Relaxed structures: P63mc AlN(0001)A on Fm-3m ZrO2(111)

4 cells of AlN(0001)A on 3 of ZrO2(111), with [2-1-10] along [1-21]; the film is strained by +0.3% and +0.3% in the plane and −0.2% along its normal. The learned potential PET-MAD placed the film on the substrate, for up to three pairs of terminations. DFT then relaxed up to 6 Å on each side of the interface, with the rest of the substrate held and the rest of the film rigid, and the same atoms of each slab alone.

The interface (36 Al, 36 N, 42 O and 21 Zr atoms), relaxed in r2SCAN+rVV10:
135
Lattice="0 6.2226 0 -5.3889 -3.1113 0 0 0 56" pbc="T T F"
O -5.386 -1.037 7.095
O -3.59 2.074 7.095
O -1.793 5.186 7.095
Zr -3.594 -0.008 7.889
Zr -1.798 3.103 7.889
Zr -0.002 6.214 7.889
O -5.387 1.035 8.629
O -1.794 1.035 8.629
O -3.591 4.146 8.629
O -3.592 -0.002 10.037
O -5.388 3.109 10.037
O -1.796 3.109 10.037
Zr -3.597 -2.076 10.782
Zr -1.801 1.035 10.782
Zr -0.004 4.146 10.782
O -5.388 -1.039 11.511
O -3.592 2.073 11.511
O -1.796 5.184 11.511
O -3.593 -2.074 12.981
O -1.796 1.037 12.981
O 0 4.148 12.981
Zr -1.796 -1.037 13.715
Zr -3.593 2.074 13.715
Zr 0 2.074 13.715
O -3.593 0 14.448
O 0 0 14.448
O -1.796 3.111 14.448
O -1.796 -1.037 15.915
O -3.593 2.074 15.915
O 0 2.074 15.915
Zr -3.593 0 16.648
Zr 0 0 16.648
Zr -1.796 3.111 16.648
O -3.593 -2.074 17.381
O -1.796 1.037 17.381
O 0 4.148 17.381
O -3.593 0 18.848
O 0 0 18.848
O -1.796 3.111 18.848
Zr -3.593 -2.074 19.581
Zr -1.796 1.037 19.581
Zr 0 4.148 19.581
O -1.796 -1.037 20.315
O -3.593 2.074 20.315
O 0 2.074 20.315
O -1.779 1.048 21.764
O -3.578 4.109 21.787
O -0.026 4.184 21.788
Zr -5.385 -1.035 22.54
Zr -1.793 -1.033 22.496
Zr -3.592 2.077 22.496
O -3.591 0.001 23.128
O -0.031 0.048 23.322
O -1.772 3.066 23.317
O -1.851 -1.042 24.683
O -3.631 2.033 24.677
O -5.274 -0.97 24.777
Zr -3.402 0.113 25.359
Zr -0.104 0.07 25.542
Zr -1.791 2.99 25.526
N -1.616 1.151 26.543
O -3.912 3.146 26.81
O -1.027 4.356 26.811
O -4.111 -0.328 27.021
Al -1.372 1.297 28.487
Al -3.981 2.934 28.584
Al -1.263 4.425 28.585
Al -4.028 -0.246 28.726
N -0.406 -0.209 29.143
N -3.134 1.349 29.19
N -0.465 2.83 29.206
N -3.053 4.444 29.223
Al -0.414 -0.219 31.056
Al -3.111 1.34 31.079
Al -0.438 2.865 31.086
Al -3.089 4.436 31.096
N -4.013 -0.228 31.666
N -1.323 1.315 31.688
N -4.011 2.89 31.679
N -1.297 4.443 31.682
Al -4.008 -0.228 33.57
Al -1.314 1.328 33.57
Al -4.008 2.883 33.57
Al -1.314 4.439 33.57
N -3.11 -1.784 34.153
N -0.416 -0.228 34.153
N -3.11 1.328 34.153
N -0.416 2.883 34.153
Al -3.11 -1.784 36.052
Al -0.415 -0.229 36.052
Al -3.11 1.327 36.052
Al -0.415 2.883 36.052
N -4.008 -0.229 36.635
N -1.313 1.327 36.635
N -4.008 2.882 36.635
N -1.313 4.438 36.635
Al -4.008 -0.228 38.533
Al -1.314 1.328 38.533
Al -4.008 2.883 38.533
Al -1.314 4.439 38.533
N -3.11 -1.784 39.116
N -0.416 -0.228 39.116
N -3.11 1.328 39.116
N -0.416 2.883 39.116
Al -3.11 -1.784 41.015
Al -0.415 -0.229 41.015
Al -3.11 1.327 41.015
Al -0.415 2.883 41.015
N -4.008 -0.229 41.598
N -1.313 1.327 41.598
N -4.008 2.882 41.598
N -1.313 4.438 41.598
Al -4.008 -0.228 43.496
Al -1.314 1.328 43.496
Al -4.008 2.883 43.496
Al -1.314 4.439 43.496
N -3.11 -1.784 44.079
N -0.416 -0.228 44.079
N -3.11 1.328 44.079
N -0.416 2.883 44.079
Al -3.112 1.326 45.951
Al -0.432 2.907 45.977
Al -3.082 4.438 45.977
Al -0.432 5.968 45.977
N -3.996 -0.207 46.548
N -1.341 1.326 46.547
N -3.996 2.859 46.546
N -1.314 4.438 46.519
Al -4.137 -0.45 48.401
Al -1.063 1.323 48.399
Al -4.134 3.096 48.399
Al -1.315 4.435 48.487
N -0.432 2.902 48.93
N -3.086 4.435 48.928
N -0.43 5.966 48.928

The strained slab of P63mc AlN(0001)A alone (36 Al and 36 N atoms), relaxed in r2SCAN+rVV10:
72
Lattice="0 6.2226 0 -5.3889 -3.1113 0 0 0 34.56" pbc="T T F"
N -2.208 -0.224 6.498
Al -3.786 -0.224 7.566
Al -1.419 1.143 7.566
Al -1.419 4.631 7.567
N -0.411 2.887 7.943
Al -4.004 2.887 8.245
N -3.119 1.354 8.412
N -3.119 4.42 8.412
N -0.386 5.999 8.412
Al -0.411 2.888 10.036
Al -3.091 -1.754 10.273
Al -0.441 -0.224 10.273
Al -3.091 1.307 10.273
N -4.033 -0.224 10.8
N -1.295 1.357 10.8
N -4.004 2.888 10.806
N -1.295 4.418 10.8
Al -4.004 -0.223 12.7
Al -1.31 1.332 12.7
Al -4.004 2.888 12.7
Al -1.31 4.444 12.7
N -3.106 -1.779 13.283
N -0.412 -0.223 13.283
N -3.106 1.333 13.283
N -0.412 2.888 13.283
Al -3.106 -1.78 15.181
Al -0.411 -0.224 15.181
Al -3.106 1.332 15.181
Al -0.411 2.887 15.181
N -4.004 -0.224 15.764
N -1.309 1.332 15.764
N -4.004 2.887 15.764
N -1.309 4.443 15.764
Al -4.004 -0.223 17.663
Al -1.31 1.332 17.663
Al -4.004 2.888 17.663
Al -1.31 4.444 17.663
N -3.106 -1.779 18.245
N -0.412 -0.223 18.245
N -3.106 1.333 18.245
N -0.412 2.888 18.245
Al -3.106 -1.78 20.144
Al -0.411 -0.224 20.144
Al -3.106 1.332 20.144
Al -0.411 2.887 20.144
N -4.004 -0.224 20.727
N -1.309 1.332 20.727
N -4.004 2.887 20.727
N -1.309 4.443 20.727
Al -4.004 -0.223 22.625
Al -1.31 1.332 22.625
Al -4.004 2.888 22.625
Al -1.31 4.444 22.625
N -3.106 -1.779 23.208
N -0.412 -0.223 23.208
N -3.106 1.333 23.208
N -0.412 2.888 23.208
Al -3.107 1.33 25.08
Al -0.428 2.912 25.106
Al -3.078 4.443 25.107
Al -0.428 5.973 25.106
N -1.31 4.442 25.648
N -3.992 -0.202 25.678
N -1.337 1.331 25.676
N -3.992 2.864 25.675
Al -4.133 -0.445 27.53
Al -1.059 1.327 27.529
Al -4.13 3.101 27.529
Al -1.311 4.44 27.616
N -0.427 2.906 28.059
N -3.082 4.44 28.057
N -0.425 5.971 28.057

The strained slab of P63mc AlN(0001)A alone (36 Al and 36 N atoms), relaxed in r2SCAN+rVV10:
72
Lattice="0 6.2226 0 -5.3889 -3.1113 0 0 0 34.56" pbc="T T F"
Al -4.496 -1.582 6.774
Al -1.739 0.008 6.776
Al -4.498 1.601 6.775
N -3.577 0.009 6.988
N -0.863 1.529 7.011
N -3.619 3.12 7.011
N -0.864 4.709 7.012
Al -0.906 1.604 8.86
Al -3.531 3.12 8.86
Al -0.906 4.635 8.859
Al -3.577 0.009 8.977
N -4.475 -1.546 9.476
N -1.782 0.009 9.475
N -4.475 1.563 9.475
N -1.781 3.12 9.53
Al -4.477 -1.551 11.378
Al -1.776 0.009 11.378
Al -4.477 1.568 11.378
Al -1.78 3.12 11.392
N -3.577 0.009 11.974
N -0.882 1.564 11.974
N -3.577 3.12 11.974
N -0.882 4.676 11.974
Al -3.576 0.008 13.873
Al -0.882 1.564 13.873
Al -3.576 3.119 13.873
Al -0.882 4.675 13.873
N -4.474 -1.548 14.456
N -1.78 0.008 14.456
N -4.474 1.563 14.456
N -1.78 3.119 14.456
Al -4.474 -1.547 16.354
Al -1.78 0.009 16.354
Al -4.474 1.564 16.354
Al -1.78 3.12 16.354
N -3.577 0.009 16.937
N -0.882 1.564 16.937
N -3.577 3.12 16.937
N -0.882 4.676 16.937
Al -3.576 0.008 18.836
Al -0.882 1.564 18.836
Al -3.576 3.119 18.836
Al -0.882 4.675 18.836
N -4.474 -1.548 19.419
N -1.78 0.008 19.419
N -4.474 1.563 19.419
N -1.78 3.119 19.419
Al -4.474 -1.547 21.317
Al -1.78 0.009 21.317
Al -4.474 1.564 21.317
Al -1.78 3.12 21.317
N -3.577 0.009 21.9
N -0.882 1.564 21.9
N -3.577 3.12 21.9
N -0.882 4.676 21.9
Al -3.578 0.008 23.779
Al -0.891 1.575 23.796
Al -3.564 3.118 23.795
Al -0.89 4.663 23.796
N -4.481 -1.558 24.326
N -1.771 0.006 24.328
N -4.481 1.573 24.327
N -1.782 3.12 24.533
Al -4.424 -1.463 26.189
Al -1.883 0.006 26.192
Al -4.426 1.473 26.189
Al -1.78 3.118 26.545
N -3.579 0.005 26.698
N -0.818 1.451 26.944
N -3.705 3.115 26.946
N -0.819 4.782 26.945
Al -5.372 3.117 27.784
